Relaxed surfaces of AsSi2H4 (R-3)

Miller indices refer to the conventional cell with roughly a = 15.3 Å, c = 11.7 Å. A slab's termination, or an adsorbate's site, needn't be the most stable one. Unless it was free, the lattice is the bulk crystal's, which may come from another functional.

A (0001) slab (18 As, 72 H and 36 Si atoms), relaxed in r2SCAN:
126
Lattice="15.3108 0 0 7.6554 13.2596 0 0 0 25.2156" pbc="T T F"
As 2.111 0.737 6.972
As 13.617 1.46 6.972
As 7.238 11.062 6.972
H 9.545 1.794 7.84
H 15.935 3.398 7.805
H 4.436 4.096 7.84
H 8.985 7.369 7.84
H 10.286 11.02 7.805
H 19.711 12.101 7.805
Si 15.683 1.948 8.008
Si 9.156 11.964 8.008
Si 21.093 12.608 8.008
H 4.946 0.56 8.289
H 12.353 4.004 8.289
H 5.667 8.696 8.289
H 7.181 2.681 8.445
H 9.399 4.879 8.445
H 6.387 5.7 8.445
Si 3.66 1.169 8.716
Si 12.469 2.585 8.716
Si 6.838 9.506 8.716
Si 10.335 1.706 9.098
Si 3.966 3.456 9.098
Si 8.666 8.097 9.098
H 10.426 0.272 9.479
H 15.646 1.682 9.472
H 2.678 4.095 9.479
H 9.863 8.893 9.479
H 8.944 12.128 9.472
H 21.342 12.709 9.472
Si 7.145 2.477 9.92
Si 9.593 4.949 9.92
Si 6.228 5.833 9.92
H 3.249 0.516 9.989
H 13.24 2.556 9.989
H 6.477 10.188 9.989
H 6.79 1.058 10.183
H 11 5.351 10.183
H 5.177 6.85 10.183
As 14.817 6.644 10.635
As 17.459 9.51 10.635
As 13.656 10.365 10.635
As 9.266 2.826 10.903
As 5.47 3.822 10.903
As 8.23 6.612 10.903
H 17.868 6.509 11.441
H 12.013 7.791 11.441
H 16.051 12.22 11.441
H 16.549 2.992 11.539
H 9.627 10.691 11.539
H 19.756 12.836 11.539
Si 16.772 7.491 11.654
Si 13.412 8.249 11.654
Si 15.749 10.78 11.654
H 13.206 4.332 12.026
H 20.267 9.271 12.026
H 12.459 12.917 12.026
H 1.659 0.499 12.095
H 14.05 1.187 12.095
H 7.258 11.574 12.095
Si 14.399 5.129 12.415
Si 18.98 9.906 12.415
Si 12.553 11.485 12.415
Si 16.222 3.711 12.8
Si 10.414 10.615 12.8
Si 19.297 12.193 12.8
H 16.572 7.653 13.121
H 13.652 8.341 13.121
H 15.708 10.525 13.121
H 17.416 4.508 13.189
H 10.507 9.183 13.189
H 18.01 12.828 13.189
Si 1.899 0.591 13.561
Si 13.85 1.349 13.561
Si 7.218 11.32 13.561
H 14.072 5.848 13.676
H 18.521 9.263 13.676
H 13.339 11.408 13.676
H 3.297 1.049 13.775
H 12.754 2.331 13.775
H 6.915 9.88 13.775
As 7.08 2.228 14.313
As 9.841 5.018 14.313
As 6.045 6.014 14.313
As 15.805 2.196 14.581
As 9.31 11.734 14.581
As 20.818 12.59 14.581
H 10.134 1.989 15.033
H 4.311 3.488 15.033
H 8.521 7.782 15.033
H 17.382 6.283 15.227
H 12.061 8.324 15.227
H 16.489 11.912 15.227
Si 9.083 3.006 15.296
Si 5.718 3.891 15.296
Si 8.166 6.363 15.296
H 12.633 4.745 15.736
H 14.976 7.158 15.743
H 20.196 8.568 15.736
H 16.935 9.39 15.743
H 14.022 9.971 15.743
H 13.104 13.206 15.736
Si 6.645 0.742 16.117
Si 11.345 5.384 16.117
Si 4.976 7.133 16.117
Si 18.153 6.255 16.5
Si 11.651 7.671 16.5
Si 16.129 12.593 16.5
H 8.924 3.14 16.77
H 5.912 3.961 16.77
H 8.13 6.159 16.77
H 9.644 0.144 16.927
H 2.958 4.836 16.927
H 10.364 8.28 16.927
Si 14.939 6.892 17.208
Si 17.184 9.492 17.208
Si 13.81 10.136 17.208
H 6.326 1.47 17.375
H 10.874 4.743 17.375
H 14.687 5.442 17.41
H 5.766 7.046 17.375
H 18.566 9.998 17.41
H 12.68 11.079 17.41
As 17.005 7.38 18.243
As 13.2 8.102 18.243
As 15.728 11.037 18.243

A (01-12) slab (18 As, 72 H and 36 Si atoms), relaxed in r2SCAN with the first 52 atoms held:
126
Lattice="9.5749 0 0 0 15.3108 0 0 0 29.0895" pbc="T T F"
H 2.383 5.538 11.634
Si 1.523 6.751 11.606
H 3.881 8.849 11.603
H 8.548 8.934 11.959
H 6.786 10.819 12.035
As 4.192 1.663 12.133
H 6.19 14.558 12.129
H 7.897 5.97 12.23
H 7.091 2.822 12.501
As 3.389 13.146 12.467
H 4.877 5.686 12.83
Si 4.952 14.866 12.893
H 5.853 8.063 13.081
H 0.675 10.211 13.091
Si 9.253 9.122 13.258
Si 5.896 2.75 13.384
Si 6.7 11.31 13.437
H 7.445 12.595 13.512
As 0.73 0.502 13.574
H 9.047 4.347 13.592
Si 8.542 5.745 13.554
H 2.103 3.308 13.83
As 0.845 7.153 13.849
Si 2.608 1.911 13.869
H 3.704 10.371 13.91
Si 5.254 4.905 14.039
Si 4.45 11.656 13.986
Si 1.897 13.845 14.165
H 0.9 12.755 14.331
H 5.297 14.904 14.342
Si 6.197 8.1 14.529
H 6.273 1.97 14.593
H 4.059 4.833 14.922
As 7.76 9.82 14.955
H 3.253 1.685 15.192
As 6.958 5.993 15.29
H 4.96 8.408 15.293
H 4.364 12.148 15.387
H 2.602 14.033 15.463
Si 0.052 0.905 15.816
H 8.767 2.118 15.789
H 7.268 14.117 15.819
H 1.214 1.193 16.698
H 9.291 13.193 16.729
Si 8.431 14.406 16.701
H 5.881 1.278 17.054
H 4.119 3.163 17.13
H 3.523 6.903 17.224
As 1.525 9.318 17.228
H 5.23 13.625 17.325
As 0.723 5.491 17.562
H 4.424 10.478 17.596
H 0.205 3.043 7.012
H 8.973 7.051 7.082
As 6.882 9.395 7.072
H 0.839 13.481 7.105
As 6.181 5.594 7.34
H 0.178 10.619 7.411
Si 7.715 7.32 7.828
H 7.476 13.456 7.784
H 8.595 0.58 8.013
As 3.382 15.03 8.173
Si 9.556 3.669 8.341
Si 8.567 10.53 8.301
H 0.772 4.925 8.416
Si 1.595 13.531 8.389
As 3.481 8.121 8.493
H 6.564 2.737 8.587
H 2.207 12.187 8.575
Si 7.274 4.034 8.751
Si 5.311 9.585 8.824
H 4.77 10.969 8.81
H 3.475 2.723 8.895
Si 7.894 12.666 8.973
Si 2.583 1.545 9.055
Si 4.746 6.226 9.113
H 8.035 7.341 9.282
H 3.811 5.095 9.351
Si 8.809 0.51 9.483
H 8.963 9.757 9.511
H 6.726 12.565 9.889
H 5.959 9.349 10.144
H 7.506 0.745 10.157
As 0.657 2.282 10.156
H 7.159 4.425 10.184
As 0.059 13.737 10.184
H 5.502 6.472 10.372
H 1.876 9.757 10.644
H 0.359 6.457 10.728
Si 2.734 8.544 10.707
Si 2.283 7.212 17.984
H 2.148 13.32 18.023
H 3.256 0.356 18.113
H 7.581 2.553 18.189
Si 6.584 1.461 18.352
Si 4.042 3.653 18.533
Si 3.236 10.391 18.485
H 4.806 4.927 18.605
Si 5.886 13.393 18.64
As 7.637 8.17 18.662
H 6.398 11.998 18.664
H 9.012 10.979 18.895
As 7.756 14.807 18.943
H 1.052 2.737 19.04
Si 9.511 9.58 18.959
Si 1.798 4.022 19.093
Si 2.598 12.527 19.2
Si 8.797 6.199 19.256
H 7.79 5.117 19.417
H 2.622 7.247 19.433
Si 3.548 0.413 19.572
H 3.622 9.588 19.678
As 5.084 2.144 20.045
H 1.45 12.415 20.137
H 2.28 0.706 20.289
H 0.573 9.376 20.29
As 4.325 13.647 20.39
H 1.732 4.528 20.491
H 9.495 6.377 20.559
H 4.548 6.427 20.838
Si 6.915 8.569 20.892
H 6.109 9.819 20.86
Si 5.646 6.804 21.762
H 8.071 8.805 21.799
H 6.514 5.621 21.983
H 5.06 7.217 23.063
